Relaxed structures: Pnma CaZrO3(001) on P-4m2 InGaP2(100) [zincblende (110)]

1 cell of CaZrO3(001) on 2 of InGaP2(100), with [100] along [001]; the film is strained by −0.4% and −1.0% in the plane and +0.6% along its normal. The learned potential PET-MAD placed the film on the substrate, for up to three pairs of terminations. DFT then relaxed up to 6 Å on each side of the interface, with the rest of the substrate held and the rest of the film rigid, and the same atoms of each slab alone.

The interface (14 Ca, 12 Ga, 12 In, 42 O, 24 P and 14 Zr atoms), relaxed in r2SCAN+rVV10:
118
Lattice="0 5.7092 0 -7.9693 0 0 0 0 56" pbc="T T F"
P -5.983 3.951 6.908
P -1.998 3.951 6.908
In -3.991 5.305 7.475
In -0.006 5.305 7.475
P -7.968 1.534 9.048
P -3.984 1.534 9.048
Ga -5.975 2.845 9.018
Ga -1.99 2.845 9.018
P -5.978 4.134 11.047
P -1.993 4.134 11.047
In -7.968 5.697 11.08
In -3.984 5.697 11.08
P -3.985 1.548 13.049
P 0 1.548 13.049
Ga -5.977 2.855 13.049
Ga -1.992 2.855 13.049
In -3.985 0 15.041
In 0 0 15.041
P -5.977 4.161 15.041
P -1.992 4.161 15.041
P -3.985 1.548 17.033
P 0 1.548 17.033
Ga -5.977 2.855 17.033
Ga -1.992 2.855 17.033
In -3.985 0 19.026
In 0 0 19.026
P -5.977 4.161 19.026
P -1.992 4.161 19.026
P -3.985 1.548 21.018
P 0 1.548 21.018
Ga -5.977 2.855 21.018
Ga -1.992 2.855 21.018
In -3.985 0 23.01
In 0 0 23.01
P -5.977 4.161 23.01
P -1.992 4.161 23.01
P -7.968 1.531 25.027
P -3.984 1.542 25.027
Ga -5.979 2.843 24.976
Ga -1.988 2.842 24.975
P -5.971 4.175 26.931
P -1.996 4.177 26.928
In -3.984 0.006 27.047
In -7.968 0.009 27.063
Ga -5.946 2.807 28.834
Ga -2.003 2.81 28.83
P -7.968 1.485 29.112
P -3.979 1.404 29.161
O -5.872 3.921 30.363
O -2.049 3.924 30.36
Ca -3.952 3.002 31.529
Ca -7.94 3.053 31.49
Zr -5.939 5.62 31.504
Zr -1.957 5.622 31.499
O -7.935 5.35 31.696
O -3.95 5.399 32.03
O -6.164 1.762 32.394
O -1.746 1.764 32.393
O -6.132 4.549 33.297
O -1.766 4.547 33.294
O -3.952 2.864 33.779
Ca -7.935 0.032 34.174
Zr -5.921 2.702 34.275
Zr -1.982 2.703 34.276
Ca -3.949 5.25 34.345
O -7.936 2.451 34.744
O -5.511 0.991 35.398
O -2.389 0.991 35.398
O -5.492 3.822 35.973
O -2.42 3.828 35.969
O -7.933 5.295 36.475
Ca -3.954 2.404 37.01
Ca -7.928 2.966 37.15
Zr -5.942 5.539 37.081
Zr -1.958 5.539 37.08
O -3.952 0.073 37.685
O -6.397 1.545 38.189
O -1.503 1.546 38.188
O -6.394 4.401 38.777
O -1.503 4.4 38.775
O -3.953 2.925 39.279
Ca -7.928 0.111 39.815
Zr -5.943 2.685 39.884
Zr -1.959 2.685 39.883
Ca -3.954 5.26 39.953
O -7.934 2.443 40.489
O -5.493 0.968 40.992
O -2.415 0.972 40.993
O -5.492 3.822 41.579
O -2.42 3.828 41.575
O -7.933 5.295 42.081
Ca -3.954 2.404 42.617
Zr -5.942 5.539 42.687
Zr -1.958 5.539 42.686
Ca -7.928 2.966 42.756
O -3.952 0.073 43.291
O -6.397 1.545 43.795
O -1.503 1.546 43.794
O -6.426 4.375 44.356
O -1.477 4.377 44.355
O -3.95 2.918 44.898
Ca -7.935 0.138 45.372
Zr -5.943 2.724 45.519
Zr -1.956 2.724 45.517
Ca -3.951 5.238 45.523
O -7.934 2.403 46.133
O -5.595 0.851 46.466
O -2.307 0.851 46.466
O -5.572 3.881 47.153
O -2.325 3.881 47.154
Zr -5.871 0.091 48.271
Zr -2.028 0.091 48.27
O -7.934 5.266 48.305
Ca -7.936 2.898 48.371
Ca -3.949 2.957 48.584
O -3.95 5.305 48.928
O -6.003 1.844 49.102
O -1.891 1.841 49.104

The strained slab of Pnma CaZrO3(001) alone (14 Ca, 42 O and 14 Zr atoms), relaxed in r2SCAN+rVV10:
70
Lattice="0 5.7092 0 -7.9693 0 0 0 0 32" pbc="T T F"
O -5.882 3.533 6.779
O -2.017 3.534 6.777
O -7.934 0.073 6.953
Ca -7.935 2.415 7.301
Ca -3.949 2.471 7.516
O -3.95 0.101 7.569
Zr -6.013 5.283 7.609
Zr -1.886 5.283 7.608
O -6.308 1.482 8.733
O -1.594 1.483 8.733
O -6.301 4.514 9.409
O -1.596 4.513 9.408
O -3.95 2.974 9.749
Ca -7.934 0.143 10.351
Zr -5.942 2.654 10.367
Zr -1.957 2.655 10.368
Ca -3.948 5.233 10.519
O -7.934 2.462 10.98
O -5.458 0.995 11.522
O -2.441 0.997 11.522
O -5.49 3.825 12.09
O -2.418 3.832 12.085
O -7.931 5.298 12.591
Ca -3.953 2.408 13.127
Zr -5.94 5.543 13.198
Zr -1.956 5.543 13.197
Ca -7.926 2.97 13.266
O -3.95 0.076 13.801
O -6.396 1.548 14.305
O -1.501 1.549 14.305
O -6.392 4.405 14.893
O -1.501 4.404 14.892
O -3.951 2.929 15.396
Ca -7.926 0.115 15.932
Zr -5.941 2.689 16
Zr -1.957 2.689 16
Ca -3.953 5.264 16.07
O -7.932 2.447 16.605
O -5.491 0.971 17.108
O -2.413 0.976 17.11
O -5.49 3.825 17.696
O -2.418 3.832 17.692
O -7.931 5.298 18.198
Ca -3.953 2.408 18.733
Zr -5.94 5.543 18.804
Zr -1.956 5.543 18.803
Ca -7.926 2.97 18.873
O -3.95 0.076 19.408
O -6.396 1.548 19.912
O -1.501 1.549 19.911
O -6.424 4.379 20.472
O -1.475 4.38 20.472
O -3.948 2.922 21.015
Ca -7.934 0.141 21.489
Zr -5.941 2.728 21.636
Zr -1.954 2.727 21.633
Ca -3.949 5.242 21.64
O -7.933 2.407 22.25
O -5.593 0.855 22.583
O -2.305 0.855 22.583
O -5.57 3.885 23.27
O -2.324 3.885 23.27
Zr -5.869 0.095 24.388
Zr -2.026 0.095 24.387
O -7.932 5.27 24.421
Ca -7.934 2.902 24.487
Ca -3.947 2.961 24.7
O -3.948 5.309 25.045
O -6.001 1.847 25.219
O -1.89 1.844 25.22

The interface (14 Ca, 12 Ga, 12 In, 42 O, 24 P and 14 Zr atoms), relaxed in r2SCAN+rVV10:
118
Lattice="0 5.7092 0 -7.9693 0 0 0 0 56" pbc="T T F"
P -3.989 1.449 6.745
P -0.005 1.449 6.745
Ga -5.981 2.497 7.439
Ga -1.996 2.497 7.439
In -7.968 0.016 8.882
In -3.983 0.016 8.882
P -5.977 4.179 9.057
P -1.992 4.179 9.057
P -7.968 1.523 10.966
P -3.983 1.523 10.966
Ga -5.975 2.837 11.03
Ga -1.99 2.837 11.03
In -3.985 0 12.989
In 0 0 12.989
P -5.977 4.161 12.989
P -1.992 4.161 12.989
P -3.985 1.548 14.981
P 0 1.548 14.981
Ga -5.977 2.855 14.981
Ga -1.992 2.855 14.981
In -3.985 0 16.974
In 0 0 16.974
P -5.977 4.161 16.974
P -1.992 4.161 16.974
P -3.985 1.548 18.966
P 0 1.548 18.966
Ga -5.977 2.855 18.966
Ga -1.992 2.855 18.966
In -3.985 0 20.958
In 0 0 20.958
P -5.977 4.161 20.958
P -1.992 4.161 20.958
P -3.985 1.548 22.951
P 0 1.548 22.951
Ga -5.977 2.855 22.951
Ga -1.992 2.855 22.951
P -5.971 4.145 24.947
P -1.987 4.166 24.939
In -7.953 5.705 24.937
In -3.989 5.706 24.937
P -7.958 1.561 26.927
P -3.975 1.561 26.928
Ga -1.981 2.846 26.922
Ga -5.966 2.88 26.975
In -3.893 5.552 28.741
In -0.049 5.555 28.742
P -1.976 3.921 29.012
P -5.962 4.082 29.006
O -3.71 0.762 30.669
O -0.179 0.765 30.672
Ca -5.924 5.579 31.495
O -5.917 2.198 31.694
Zr -7.917 2.457 31.736
Zr -3.916 2.455 31.735
Ca -1.942 5.231 31.653
O -1.933 2.818 32.221
O -7.55 4.359 32.625
O -4.287 4.36 32.621
O -7.727 1.54 33.51
O -4.104 1.54 33.511
O -1.933 5.559 33.88
Ca -5.917 2.765 34.338
Zr -7.926 5.356 34.439
Zr -3.91 5.355 34.438
Ca -1.931 2.216 34.517
O -5.917 5.15 34.971
O -3.479 3.674 35.565
O -0.385 3.675 35.565
O -3.474 0.785 36.138
O -0.401 0.791 36.133
O -5.915 2.257 36.639
Zr -7.908 2.502 37.244
Zr -3.923 2.502 37.245
Ca -1.936 5.076 37.175
Ca -5.909 5.638 37.314
O -1.933 2.745 37.849
O -7.454 4.218 38.352
O -4.379 4.217 38.353
O -7.454 1.363 38.939
O -4.375 1.364 38.941
O -1.934 5.597 39.443
Ca -5.909 2.784 39.98
Zr -7.909 5.357 40.047
Zr -3.924 5.357 40.048
Ca -1.936 2.223 40.118
O -5.915 5.115 40.653
O -3.474 3.64 41.156
O -0.396 3.644 41.158
O -3.474 0.785 41.744
O -0.401 0.791 41.739
O -5.915 2.257 42.245
Ca -1.936 5.076 42.781
Zr -7.908 2.502 42.851
Zr -3.923 2.502 42.852
Ca -5.909 5.638 42.92
O -1.933 2.745 43.455
O -7.454 4.218 43.959
O -4.379 4.217 43.959
O -7.428 1.34 44.519
O -4.407 1.338 44.52
O -1.931 5.591 45.062
Ca -5.917 2.81 45.536
Ca -1.932 2.201 45.687
Zr -7.907 5.396 45.681
Zr -3.924 5.396 45.683
O -5.916 5.075 46.297
O -3.576 3.523 46.63
O -0.288 3.523 46.63
O -3.554 0.844 47.317
O -0.307 0.844 47.318
Zr -3.852 2.764 48.435
Zr -0.01 2.764 48.434
O -5.915 2.229 48.469
Ca -5.917 5.571 48.535
Ca -1.931 5.629 48.748
O -1.931 2.268 49.093
O -7.842 4.513 49.268
O -3.984 4.516 49.267
